Relaxed structures from a DFT study of the I2 stacking fault on (0001) in a random wurtzite Ga0.833Al0.167N alloy

They can include metastable forms and reference structures, such as a clean host or a free molecule. Learned potentials proposed many of the starting structures, and made any amorphous part.

The alloy (Al12Ga60N72), relaxed in r2SCAN:
144
Lattice="9.5104 -5.4908 0 0 10.9817 0 1.5851 -0.9151 15.4771" pbc="T T T"
Ga 7.924 -4.575 0.32
Ga 6.338 -1.843 0.314
Ga 9.517 -1.825 0.335
Ga 1.577 0.907 0.345
Ga 4.754 0.911 0.325
Ga 7.936 0.923 0.325
Ga 3.175 3.676 0.315
Ga 6.34 3.668 0.318
Al 9.516 3.657 0.33
Al 1.581 6.415 0.318
Ga 4.754 6.401 0.309
Ga 3.152 9.141 0.33
N 9.549 3.685 2.23
N 1.582 6.403 2.214
N 7.964 -4.547 2.273
N 9.517 -1.876 2.289
N 6.334 -1.835 2.259
N 1.549 0.895 2.306
N 4.75 0.913 2.269
N 7.924 0.915 2.274
N 3.174 3.66 2.261
N 6.343 3.671 2.267
N 4.759 6.405 2.26
N 3.124 9.171 2.286
Ga 6.35 -3.665 2.901
Al 9.518 -3.666 2.898
Al 1.573 -0.909 2.89
Ga 4.744 -0.923 2.899
Ga 7.929 -0.926 2.903
Ga 3.16 1.826 2.908
Ga 6.335 1.834 2.913
Ga 9.519 1.844 2.883
Ga 1.586 4.581 2.899
Ga 4.754 4.575 2.924
Ga 7.945 4.584 2.887
Ga 3.16 7.319 2.9
N 9.522 -3.659 4.798
N 1.582 -0.913 4.793
N 4.754 -0.924 4.847
N 9.506 1.833 4.834
N 7.923 4.576 4.837
N 6.339 7.313 4.846
N 7.927 -0.918 4.853
N 3.214 1.857 4.863
N 6.299 1.857 4.87
N 1.629 4.604 4.856
N 4.718 4.555 4.887
N 3.166 7.27 4.86
Ga 9.51 -5.488 5.486
Ga 7.933 -2.759 5.487
Ga 3.166 0.007 5.471
Ga 6.336 0.005 5.487
Ga 9.521 -0.001 5.48
Ga 7.92 2.747 5.489
Ga 1.594 2.754 5.472
Al 4.754 2.756 5.489
Al 3.178 5.486 5.486
Ga 6.332 5.481 5.492
Ga 1.585 8.24 5.478
Ga 4.749 8.224 5.486
N 7.928 -2.805 7.441
N 3.161 0.004 7.421
N 6.346 -0.005 7.437
N 9.509 -0.009 7.43
N 1.579 2.742 7.424
N 4.769 2.754 7.384
N 7.965 2.77 7.445
N 3.175 5.499 7.382
N 6.382 5.514 7.444
N 4.751 8.235 7.436
N 1.539 8.269 7.436
N 9.464 5.471 7.456
Ga 6.351 -1.844 8.076
Ga 9.499 -1.843 8.077
Ga 1.565 0.907 8.064
Ga 4.754 0.924 8.059
Ga 7.932 0.926 8.07
Ga 3.175 3.664 8.05
Ga 6.351 3.671 8.07
Al 9.504 3.673 8.066
Ga 1.587 6.414 8.054
Ga 4.765 6.398 8.073
Al 7.925 6.397 8.083
Ga 3.16 9.153 8.064
N 6.382 -1.856 10.029
N 9.466 -1.859 10.031
N 3.179 -1.836 10.009
N 1.577 0.911 10.011
N 4.76 0.923 10.007
N 7.927 0.924 10.016
N 3.169 3.659 9.998
N 6.342 3.712 10.023
N 9.508 3.668 9.962
N 1.589 6.4 10
N 4.796 6.378 10.027
N 7.884 6.425 9.99
Al 7.921 -2.769 10.641
Ga 3.171 0 10.645
Ga 6.345 -0.009 10.644
Ga 9.51 -0.009 10.647
Ga 1.58 2.747 10.642
Ga 7.925 2.761 10.646
Ga 3.179 5.492 10.645
Al 6.354 5.5 10.645
Ga 9.488 5.495 10.64
Ga 1.578 8.239 10.637
Ga 4.766 8.225 10.645
Ga 4.764 2.759 10.654
N 7.924 -2.801 12.546
N 3.17 0.002 12.589
N 6.34 -0.007 12.589
N 9.511 0 12.596
N 1.594 2.749 12.587
N 4.796 2.774 12.608
N 7.892 2.772 12.599
N 3.172 5.494 12.588
N 6.381 5.471 12.559
N 9.471 5.509 12.595
N 1.573 8.241 12.583
N 4.751 8.228 12.593
Ga 6.35 -1.846 13.214
Ga 9.499 -1.845 13.214
Ga 1.576 0.914 13.221
Ga 4.757 0.923 13.228
Ga 7.922 0.926 13.222
Ga 3.178 3.664 13.236
Al 6.348 3.679 13.203
Ga 9.501 3.668 13.235
Ga 1.588 6.411 13.243
Ga 4.774 6.391 13.222
Al 7.915 6.398 13.197
Ga 3.166 9.15 13.233
N 6.347 3.663 15.102
N 7.923 6.399 15.1
N 6.329 -1.841 15.163
N 9.51 -1.829 15.164
N 1.588 0.921 15.164
N 4.745 0.915 15.175
N 7.928 0.915 15.166
N 9.554 3.637 15.189
N 3.167 3.71 15.186
N 1.624 6.433 15.203
N 4.721 6.381 15.177
N 3.13 9.133 15.182

The alloy (Al12Ga60N72), relaxed in r2SCAN:
144
Lattice="9.5104 -5.4908 0 0 10.9817 0 -1.5851 -0.9151 15.4769" pbc="T T T"
Ga 7.926 -4.575 0.322
Ga 3.153 -1.839 0.326
Ga 6.34 -1.842 0.319
Ga 1.574 0.906 0.343
Ga 4.751 0.912 0.328
Ga 7.939 0.922 0.323
Ga 0.006 3.665 0.333
Ga 3.172 3.676 0.319
Ga 6.342 3.667 0.314
Al 1.58 6.413 0.322
Ga 4.757 6.404 0.305
Al 0.006 9.144 0.332
N 1.584 6.397 2.22
N 0.038 9.168 2.235
N 7.967 -4.548 2.278
N 3.127 -1.807 2.278
N 6.338 -1.831 2.267
N 1.544 0.891 2.301
N 4.743 0.917 2.275
N 7.928 0.914 2.268
N 0.003 3.613 2.283
N 3.169 3.662 2.268
N 6.347 3.669 2.262
N 4.764 6.411 2.254
Ga 6.353 -3.665 2.906
Al 1.575 -0.913 2.883
Ga 4.743 -0.921 2.903
Ga 7.935 -0.92 2.909
Al 0.01 1.827 2.902
Ga 3.148 1.827 2.912
Ga 6.337 1.832 2.901
Ga 1.577 4.576 2.912
Ga 4.757 4.579 2.904
Ga 7.944 4.582 2.89
Ga 0.009 7.328 2.895
Ga 3.164 7.323 2.887
N 1.582 -0.922 4.784
N 6.331 1.829 4.849
N 0.046 1.859 4.806
N 4.749 4.577 4.849
N 7.927 4.577 4.845
N 3.167 7.314 4.836
N 6.353 -3.663 4.855
N 4.756 -0.922 4.853
N 7.968 -0.89 4.863
N 3.126 1.857 4.87
N 1.545 4.56 4.879
N -0.002 7.276 4.856
Ga 4.755 -2.759 5.495
Ga 7.95 -2.74 5.476
Ga 0.012 0.016 5.459
Ga 3.159 0.001 5.474
Ga 6.349 -0.007 5.485
Ga 4.745 2.745 5.495
Ga 7.925 2.741 5.488
Al 1.578 2.758 5.476
Al 0.008 5.49 5.483
Ga 3.157 5.486 5.492
Ga 6.336 5.486 5.507
Ga 1.579 8.236 5.471
N 4.756 -2.805 7.448
N 7.927 -2.751 7.426
N -0.001 0.008 7.411
N 3.174 -0.006 7.426
N 6.34 -0.013 7.434
N 1.597 2.757 7.374
N 4.793 2.769 7.45
N 7.88 2.775 7.444
N 0.007 5.502 7.38
N 3.211 5.517 7.444
N 1.583 8.242 7.424
N 6.293 5.467 7.473
Ga 7.91 -4.586 8.064
Ga 3.18 -1.841 8.076
Ga 6.332 -1.847 8.076
Ga 1.587 0.928 8.056
Ga 4.76 0.923 8.068
Ga 7.928 0.921 8.057
Ga 0.008 3.667 8.051
Ga 3.179 3.672 8.068
Al 6.334 3.669 8.073
Ga 1.595 6.405 8.069
Al 4.753 6.396 8.088
Ga -0.008 9.156 8.059
N 7.918 -4.581 10.01
N 3.21 -1.855 10.029
N 6.296 -1.861 10.031
N 1.59 0.925 10.005
N 4.755 0.923 10.014
N 7.929 0.908 10.003
N 0 3.66 9.998
N 3.17 3.712 10.021
N 6.337 3.666 9.967
N 1.625 6.381 10.025
N 4.712 6.425 9.994
N 0.009 9.147 10.005
Al 4.75 -2.768 10.641
Ga 7.921 -2.745 10.641
Ga 0.002 0.001 10.644
Ga 3.173 -0.009 10.644
Ga 6.339 -0.01 10.647
Ga 7.919 2.748 10.637
Ga 4.753 2.759 10.647
Ga 0.009 5.492 10.645
Al 3.182 5.5 10.645
Ga 6.317 5.495 10.64
Ga 1.595 8.227 10.646
Ga 1.594 2.759 10.654
N 4.754 -2.801 12.546
N 7.935 -2.742 12.587
N 0 0.002 12.588
N 3.169 -0.006 12.589
N 6.341 0 12.596
N 7.913 2.75 12.582
N 1.625 2.774 12.608
N 4.722 2.771 12.601
N 0.002 5.494 12.588
N 3.21 5.471 12.56
N 6.301 5.509 12.595
N 1.581 8.228 12.593
Ga 7.916 -4.577 13.219
Ga 3.18 -1.846 13.215
Ga 6.329 -1.845 13.213
Ga 1.587 0.924 13.229
Ga 4.751 0.925 13.222
Ga 7.929 0.92 13.243
Ga 0.007 3.664 13.236
Al 3.177 3.679 13.204
Ga 6.332 3.668 13.234
Ga 1.603 6.391 13.223
Al 4.745 6.399 13.197
Ga -0.005 9.15 13.233
N 3.175 3.663 15.104
N 4.755 6.4 15.101
N 7.928 -4.57 15.162
N 3.162 -1.84 15.164
N 6.34 -1.83 15.162
N 1.574 0.916 15.176
N 4.757 0.914 15.167
N 6.385 3.638 15.189
N -0.004 3.71 15.186
N -1.545 6.432 15.203
N 1.549 6.381 15.178
N -0.042 9.132 15.181

The alloy (Al12Ga60N72), relaxed in r2SCAN:
144
Lattice="9.5104 -5.4908 0 0 10.9817 0 0 1.8303 15.4772" pbc="T T T"
Ga 6.339 -1.842 0.315
Ga 1.573 0.903 0.346
Ga 4.754 0.91 0.323
Ga 7.941 0.922 0.326
Ga 0.007 3.666 0.334
Ga 3.175 3.675 0.315
Ga 6.34 3.668 0.317
Al 1.582 6.415 0.32
Ga 4.753 6.405 0.309
Ga 7.923 6.407 0.319
Al 0.006 9.147 0.33
Ga 3.151 9.141 0.331
N 1.587 6.402 2.214
N 0.037 9.175 2.23
N 6.337 -1.832 2.26
N 1.541 0.887 2.307
N 4.75 0.912 2.267
N 7.936 0.915 2.275
N 0.009 3.613 2.288
N 3.175 3.656 2.262
N 6.341 3.668 2.267
N 4.756 6.412 2.26
N 7.96 6.433 2.273
N 3.124 9.172 2.286
Ga 4.744 -0.922 2.9
Ga 7.933 -0.925 2.905
Al 0.002 1.825 2.898
Ga 3.154 1.82 2.898
Ga 6.34 1.829 2.903
Ga 1.588 4.58 2.899
Ga 4.753 4.58 2.915
Ga 7.942 4.583 2.886
Ga 0.017 7.337 2.892
Ga 3.159 7.323 2.909
Ga 6.349 7.319 2.903
Al 1.571 10.066 2.897
N 9.508 -3.656 4.799
N 4.752 -0.922 4.846
N 3.166 1.825 4.846
N 7.92 4.574 4.837
N 6.335 7.321 4.848
N 1.578 10.017 4.806
N 7.937 -0.914 4.854
N 6.341 1.827 4.853
N 1.63 4.608 4.856
N 4.715 4.604 4.87
N 0.047 7.35 4.85
N 3.131 7.3 4.877
Ga 7.925 -2.751 5.5
Ga 3.155 -0.014 5.474
Ga 6.34 -0.011 5.497
Ga 7.937 2.74 5.48
Ga 1.581 2.758 5.471
Ga 4.75 2.751 5.487
Ga 0.017 5.505 5.48
Al 3.17 5.505 5.485
Ga 6.336 5.489 5.493
Al 1.594 8.24 5.473
Ga 4.743 8.228 5.492
Ga 0.005 10.981 5.47
N 6.34 -0.06 7.449
N 3.163 -0.002 7.427
N 9.508 -0.002 7.431
N 4.761 2.739 7.437
N 7.925 2.733 7.43
N 1.576 2.751 7.421
N 3.185 5.501 7.382
N 6.381 5.512 7.448
N 9.466 5.521 7.429
N 1.592 8.248 7.372
N 4.796 8.259 7.444
N 7.879 -2.77 7.467
Ga 1.593 6.414 8.049
Al 6.339 -1.841 8.086
Ga 9.492 -1.838 8.067
Ga 1.575 0.917 8.061
Ga 4.761 0.901 8.076
Ga 7.914 0.901 8.079
Ga 3.169 3.671 8.059
Ga 6.348 3.668 8.071
Ga 4.768 6.416 8.07
Al 7.921 6.414 8.067
Ga 3.18 9.145 8.07
Ga 0.003 9.158 8.051
N 6.298 -1.811 9.993
N 9.502 -1.833 10.013
N 1.594 0.911 10.006
N 4.794 0.89 10.029
N 7.881 0.887 10.033
N 3.175 3.67 10.007
N 6.341 3.669 10.017
N 1.585 6.407 9.997
N 7.924 6.412 9.963
N 4.757 6.458 10.023
N 0.005 9.146 9.998
N 3.21 9.125 10.025
Ga 7.902 -2.741 10.64
Ga 3.18 -0.01 10.645
Al 6.335 -0.023 10.641
Ga 9.506 0.003 10.642
Ga 1.586 2.746 10.645
Ga 4.759 2.737 10.644
Ga 7.926 2.737 10.647
Ga 6.34 5.506 10.647
Ga 9.504 5.493 10.637
Ga 1.594 8.238 10.645
Al 4.768 8.246 10.645
Ga 3.179 5.505 10.655
N 6.339 -0.055 12.546
N 7.886 -2.727 12.596
N 3.166 -0.008 12.592
N 1.585 2.747 12.589
N 4.755 2.739 12.59
N 7.927 2.746 12.596
N 0.01 5.494 12.588
N 3.211 5.519 12.608
N 6.307 5.517 12.6
N 9.498 5.495 12.582
N 1.587 8.24 12.588
N 4.795 8.216 12.559
Al 6.329 -1.838 13.197
Ga 9.501 -1.832 13.22
Ga 1.581 0.913 13.233
Ga 4.764 0.899 13.214
Ga 7.914 0.901 13.214
Ga 3.172 3.669 13.229
Ga 6.337 3.671 13.222
Ga 1.593 6.41 13.236
Al 4.763 6.425 13.204
Ga 7.916 6.414 13.235
Ga 3.189 9.137 13.222
Ga 0.004 9.156 13.243
N 6.338 -1.837 15.1
N 4.762 6.41 15.103
N 4.745 0.903 15.163
N 7.926 0.916 15.163
N 0.002 3.666 15.164
N 3.158 3.659 15.176
N 6.345 3.66 15.167
N 7.968 6.383 15.189
N 1.582 6.456 15.187
N 3.135 9.128 15.176
N 0.041 9.179 15.202
N 1.545 11.877 15.181

The alloy (Al12Ga60N72), relaxed in r2SCAN:
144
Lattice="9.5104 -5.4908 0 0 10.9817 0 -1.5851 0.9151 15.4774" pbc="T T T"
Ga 7.923 -4.575 0.318
Ga 6.337 -1.842 0.313
Ga 1.576 0.906 0.342
Ga 4.753 0.913 0.325
Ga 7.94 0.923 0.322
Ga 0.008 3.666 0.334
Ga 3.174 3.676 0.312
Ga 6.341 3.669 0.314
Al 1.582 6.413 0.316
Ga 4.754 6.403 0.306
Al 0.007 9.145 0.329
Ga 3.153 9.141 0.327
N 1.587 6.398 2.21
N 0.042 9.17 2.232
N 7.96 -4.549 2.271
N 6.332 -1.833 2.258
N 1.546 0.893 2.303
N 4.748 0.919 2.27
N 7.932 0.914 2.27
N 0.006 3.614 2.289
N 3.173 3.662 2.257
N 6.345 3.672 2.262
N 4.758 6.409 2.257
N 3.127 9.172 2.281
Ga 6.347 -3.663 2.904
Al 1.577 -0.911 2.888
Ga 4.743 -0.918 2.902
Ga 7.926 -0.925 2.903
Al 0.003 1.823 2.895
Ga 3.154 1.831 2.907
Ga 6.342 1.835 2.902
Ga 1.586 4.579 2.905
Ga 4.755 4.579 2.914
Ga 7.947 4.581 2.886
Ga 0.017 7.328 2.891
Ga 3.161 7.321 2.899
N 1.591 -0.916 4.788
N 4.749 -0.91 4.847
N 7.922 -0.921 4.85
N -0.002 1.829 4.793
N 6.347 1.838 4.848
N 7.933 4.567 4.835
N 0.046 7.291 4.847
N 6.331 7.316 4.847
N 3.166 1.886 4.86
N 1.623 4.598 4.866
N 4.718 4.562 4.865
N 3.134 7.294 4.855
Ga 7.929 -4.578 5.476
Ga 6.33 -1.832 5.496
Ga 1.587 0.915 5.459
Ga 4.748 0.929 5.479
Ga 7.935 0.916 5.476
Ga 0.013 3.657 5.464
Al 3.163 3.675 5.472
Ga 6.336 3.673 5.485
Al 1.59 6.393 5.468
Ga 4.745 6.405 5.501
Ga 0.017 9.139 5.467
Ga 3.163 9.141 5.477
N 6.292 -1.855 7.45
N 1.588 0.905 7.414
N 4.754 0.927 7.426
N 7.914 0.913 7.428
N -0.01 3.648 7.415
N 3.17 3.676 7.372
N 6.34 3.721 7.44
N 1.587 6.4 7.365
N 7.889 6.38 7.431
N 0.013 9.142 7.418
N 3.212 9.123 7.433
N 4.796 6.438 7.465
Ga 1.593 2.747 8.048
Ga 0.004 5.488 8.048
Ga 7.91 -2.756 8.058
Ga 3.178 -0.014 8.066
Ga 6.327 -0.01 8.074
Ga 4.754 2.767 8.052
Ga 7.918 2.754 8.057
Ga 3.179 5.506 8.054
Al 6.335 5.506 8.062
Ga 1.601 8.221 8.06
Al 4.75 8.231 8.083
Ga -0.005 10.978 8.054
N 7.92 -2.75 10.008
N 3.212 -0.027 10.023
N 6.293 -0.029 10.031
N 7.926 2.74 10.004
N 1.595 2.75 9.999
N 4.754 2.758 10.003
N 0 5.487 9.997
N 3.171 5.547 10.012
N 6.338 5.5 9.959
N 1.629 8.205 10.02
N 4.708 8.259 9.991
N 0.011 10.974 10.003
Al 4.749 -0.937 10.648
Ga 7.919 -0.914 10.642
Ga 0.004 1.829 10.641
Ga 3.177 1.82 10.641
Ga 6.335 1.822 10.646
Ga 1.596 4.587 10.649
Ga 4.753 4.593 10.642
Ga 7.918 4.58 10.637
Ga 0.009 7.321 10.641
Ga 6.317 7.328 10.638
Ga 1.598 10.053 10.642
Al 3.183 7.33 10.652
N 4.753 -0.97 12.55
N 7.934 -0.912 12.587
N 0 1.833 12.586
N 3.171 1.824 12.587
N 6.339 1.831 12.595
N 1.626 4.604 12.604
N 4.722 4.603 12.596
N 7.913 4.582 12.581
N 0.002 7.325 12.585
N 3.21 7.301 12.561
N 6.3 7.341 12.594
N 1.581 10.058 12.59
Ga 7.916 -2.746 13.219
Ga 3.178 -0.014 13.214
Ga 6.329 -0.014 13.214
Ga 1.587 2.754 13.225
Ga 4.751 2.757 13.221
Ga 7.929 2.751 13.24
Ga 0.007 5.494 13.231
Al 3.177 5.508 13.202
Ga 6.331 5.499 13.233
Ga 1.602 8.221 13.221
Al 4.744 8.229 13.198
Ga -0.005 10.98 13.231
N 3.177 5.494 15.101
N 4.753 8.229 15.1
N 7.928 -2.74 15.163
N 3.159 -0.009 15.162
N 6.34 0.001 15.163
N 1.574 2.746 15.173
N 4.759 2.745 15.166
N -0.003 5.54 15.182
N 6.385 5.467 15.187
N 1.55 8.212 15.175
N -1.544 8.263 15.2
N -0.04 10.963 15.181

The alloy (Al12Ga60N72), relaxed in r2SCAN:
144
Lattice="9.5104 -5.4908 0 0 10.9817 0 0 -1.8303 15.4774" pbc="T T T"
Ga 7.923 -4.576 0.318
Ga 3.152 -1.84 0.328
Ga 6.338 -1.842 0.314
Ga 1.575 0.906 0.342
Ga 4.754 0.913 0.324
Ga 7.941 0.924 0.322
Ga 0.008 3.666 0.334
Ga 3.174 3.676 0.312
Ga 6.342 3.668 0.313
Al 1.582 6.413 0.316
Ga 4.754 6.402 0.307
Al 0.007 9.145 0.329
N 1.587 6.397 2.21
N 0.04 9.17 2.231
N 7.96 -4.549 2.271
N 3.126 -1.809 2.283
N 6.334 -1.831 2.26
N 1.544 0.893 2.303
N 4.749 0.92 2.27
N 7.933 0.917 2.269
N 0.006 3.615 2.289
N 3.173 3.661 2.257
N 6.346 3.671 2.26
N 4.759 6.407 2.258
Ga 6.347 -3.663 2.903
Al 1.573 -0.912 2.888
Ga 4.743 -0.916 2.9
Ga 7.93 -0.921 2.902
Al 0.001 1.824 2.896
Ga 3.153 1.829 2.906
Ga 6.342 1.836 2.904
Ga 1.587 4.578 2.906
Ga 4.757 4.574 2.914
Ga 7.945 4.582 2.888
Ga 0.019 7.329 2.892
Ga 3.161 7.32 2.898
N 6.33 -3.662 4.847
N 9.502 -3.659 4.795
N 1.581 -0.917 4.788
N 4.748 -0.908 4.846
N 7.929 -0.909 4.848
N 7.929 4.571 4.837
N 0.052 7.293 4.847
N 6.347 1.839 4.851
N 3.163 1.88 4.857
N 1.625 4.596 4.868
N 4.722 4.551 4.865
N 3.136 7.293 4.854
Ga 7.924 -4.575 5.483
Ga 3.159 -1.839 5.467
Ga 6.338 -1.825 5.483
Ga 1.579 0.914 5.455
Ga 4.747 0.931 5.48
Ga 7.94 0.926 5.483
Ga 0.012 3.66 5.468
Al 3.165 3.667 5.47
Ga 6.34 3.671 5.501
Al 1.595 6.391 5.469
Ga 4.746 6.396 5.49
Ga 0.009 9.139 5.473
N 7.88 -4.601 7.44
N 3.171 -1.838 7.42
N 6.34 -1.818 7.428
N 9.5 -1.838 7.421
N 1.57 0.901 7.408
N 4.755 0.931 7.43
N 7.928 0.973 7.438
N 9.474 3.631 7.429
N 3.173 3.656 7.367
N 1.596 6.395 7.369
N 4.799 6.378 7.443
N 6.384 3.693 7.465
Ga 1.59 2.741 8.045
Ga 0 5.498 8.046
Ga 1.578 8.223 8.047
Ga 9.493 -5.506 8.055
Ga 4.763 -2.757 8.07
Ga 7.915 -2.758 8.072
Ga 3.168 0 8.058
Ga 6.348 0.018 8.062
Ga 4.764 2.77 8.063
Al 7.92 2.758 8.062
Ga 3.18 5.481 8.054
Al 6.339 5.487 8.083
N 9.503 -5.496 10.005
N 4.796 -2.77 10.026
N 7.879 -2.775 10.029
N 3.175 0.005 10.007
N 6.341 0.012 10.011
N 1.584 2.741 9.995
N 4.755 2.806 10.02
N 7.923 2.755 9.958
N 0.002 5.485 9.995
N 3.211 5.463 10.014
N 6.295 5.516 9.991
N 1.594 8.225 9.996
Al 6.334 -3.681 10.648
Ga 9.505 -3.661 10.64
Ga 1.585 -0.92 10.641
Ga 4.761 -0.924 10.644
Ga 7.924 -0.924 10.646
Ga 6.338 1.849 10.644
Ga 9.503 1.832 10.634
Ga 1.594 4.576 10.638
Ga 7.901 4.583 10.638
Ga 3.181 7.309 10.642
Ga 3.18 1.844 10.651
Al 4.767 4.589 10.651
N 6.339 -3.716 12.55
N 1.584 -0.915 12.586
N 4.756 -0.922 12.589
N 7.927 -0.915 12.594
N 0.009 1.832 12.586
N 9.498 1.834 12.579
N 3.211 1.858 12.605
N 6.307 1.857 12.598
N 1.588 4.578 12.583
N 4.795 4.557 12.561
N 7.885 4.594 12.594
N 3.166 7.312 12.59
Ga 9.501 -5.493 13.219
Ga 4.763 -2.761 13.215
Ga 7.915 -2.76 13.214
Ga 3.171 0.007 13.225
Ga 6.337 0.011 13.22
Ga 1.593 2.748 13.231
Al 4.762 2.764 13.202
Ga 7.917 2.753 13.232
Ga 0.005 5.495 13.239
Ga 3.187 5.476 13.221
Al 6.33 5.483 13.199
Ga 1.58 8.233 13.231
N 4.762 2.748 15.101
N 6.338 5.484 15.101
N 4.744 -2.755 15.163
N 7.926 -2.744 15.163
N 0.002 0.006 15.163
N 3.159 0 15.173
N 6.344 -0.001 15.165
N 7.97 2.722 15.186
N 1.582 2.795 15.182
N 0.042 5.518 15.199
N 3.136 5.466 15.175
N 1.544 8.217 15.181

The alloy (Al12Ga60N72), relaxed in r2SCAN:
144
Lattice="9.5104 -5.4908 0 0 10.9817 0 1.5851 0.9151 15.4771" pbc="T T T"
Ga 6.338 -1.842 0.314
Ga 9.518 -1.825 0.333
Ga 1.576 0.907 0.341
Ga 4.753 0.913 0.325
Ga 7.941 0.923 0.322
Ga 3.172 3.676 0.313
Ga 6.342 3.669 0.314
Al 9.517 3.655 0.33
Al 1.581 6.413 0.317
Ga 4.754 6.403 0.307
Ga 7.924 6.406 0.318
Ga 3.153 9.142 0.327
N 9.55 3.682 2.232
N 1.584 6.397 2.211
N 9.517 -1.876 2.287
N 6.335 -1.834 2.259
N 1.545 0.894 2.301
N 4.748 0.917 2.271
N 7.934 0.916 2.269
N 3.17 3.659 2.258
N 6.346 3.671 2.262
N 4.759 6.409 2.259
N 7.962 6.434 2.271
N 3.128 9.173 2.281
Al 9.514 -3.666 2.896
Ga 4.746 -0.92 2.903
Ga 7.93 -0.924 2.902
Ga 3.153 1.827 2.909
Ga 6.342 1.833 2.901
Ga 9.527 1.842 2.894
Ga 1.583 4.578 2.909
Ga 4.753 4.575 2.91
Ga 7.946 4.585 2.89
Ga 3.158 7.321 2.895
Ga 6.35 7.317 2.906
Al 1.575 10.072 2.886
N 9.511 -3.656 4.792
N 7.929 -0.915 4.846
N 6.346 1.834 4.845
N 7.927 4.578 4.842
N 3.127 7.292 4.85
N 1.587 10.068 4.784
N 4.755 -0.918 4.85
N 9.556 1.812 4.851
N 3.165 1.875 4.863
N 1.618 4.597 4.873
N 4.713 4.551 4.859
N 6.334 7.312 4.852
Ga 6.345 -1.833 5.494
Ga 9.519 -1.833 5.48
Ga 1.58 0.912 5.464
Ga 4.751 0.922 5.48
Ga 7.938 0.921 5.475
Al 3.159 3.665 5.469
Ga 6.333 3.67 5.479
Ga 9.522 3.662 5.474
Al 1.584 6.394 5.47
Ga 4.739 6.397 5.477
Ga 7.937 6.415 5.492
Ga 3.16 9.14 5.465
N 6.386 -1.856 7.446
N 9.466 -1.859 7.438
N 1.546 0.884 7.423
N 4.76 0.911 7.431
N 7.928 0.928 7.424
N 3.157 3.651 7.367
N 6.342 3.68 7.429
N 9.514 3.716 7.43
N 1.572 6.4 7.371
N 4.758 6.404 7.424
N 3.179 9.142 7.418
N 7.972 6.438 7.458
Ga 1.574 2.732 8.045
Ga 3.161 5.483 8.041
Ga 1.578 8.232 8.046
Al 7.926 -2.751 8.082
Ga 3.162 -0.005 8.053
Ga 6.352 -0.008 8.072
Ga 9.504 -0.011 8.061
Ga 4.749 2.754 8.053
Ga 7.933 2.763 8.06
Ga 6.358 5.514 8.072
Al 9.507 5.5 8.058
Ga 4.771 8.233 8.072
N 7.88 -2.723 9.991
N 3.178 -0.008 10.002
N 6.382 -0.024 10.028
N 9.464 -0.031 10.021
N 1.579 2.739 9.997
N 4.758 2.754 10.004
N 7.926 2.756 10.009
N 3.163 5.485 9.991
N 9.507 5.497 9.955
N 6.344 5.551 10.026
N 1.583 8.225 9.995
N 4.798 8.21 10.029
Ga 9.488 -3.656 10.634
Ga 4.766 -0.925 10.646
Al 7.921 -0.937 10.645
Ga 3.17 1.828 10.641
Ga 6.344 1.823 10.641
Ga 9.506 1.818 10.646
Ga 1.577 4.573 10.639
Ga 4.763 4.591 10.649
Ga 7.925 4.592 10.647
Ga 3.178 7.32 10.638
Ga 1.577 10.065 10.632
Al 6.354 7.334 10.657
N 7.925 -0.97 12.548
N 9.472 -3.642 12.591
N 4.752 -0.922 12.593
N 3.17 1.832 12.586
N 6.341 1.825 12.587
N 9.511 1.829 12.594
N 1.594 4.578 12.584
N 4.796 4.605 12.604
N 7.893 4.602 12.6
N 3.172 7.324 12.583
N 6.381 7.303 12.566
N 1.573 10.07 12.577
Al 7.917 -2.752 13.198
Ga 3.165 -0.002 13.231
Ga 6.35 -0.014 13.214
Ga 9.5 -0.015 13.214
Ga 1.576 2.744 13.218
Ga 4.757 2.755 13.225
Ga 7.922 2.756 13.221
Ga 3.177 5.494 13.231
Al 6.348 5.509 13.203
Ga 9.503 5.499 13.232
Ga 1.589 8.241 13.239
Ga 4.772 8.222 13.222
N 7.924 -2.752 15.1
N 6.346 5.493 15.102
N 6.331 -0.009 15.162
N 9.511 0.001 15.163
N 4.745 2.746 15.172
N 7.929 2.745 15.166
N 1.587 2.751 15.162
N 3.166 5.54 15.181
N 9.556 5.468 15.186
N 4.72 8.211 15.176
N 1.626 8.264 15.199
N 3.129 10.962 15.18
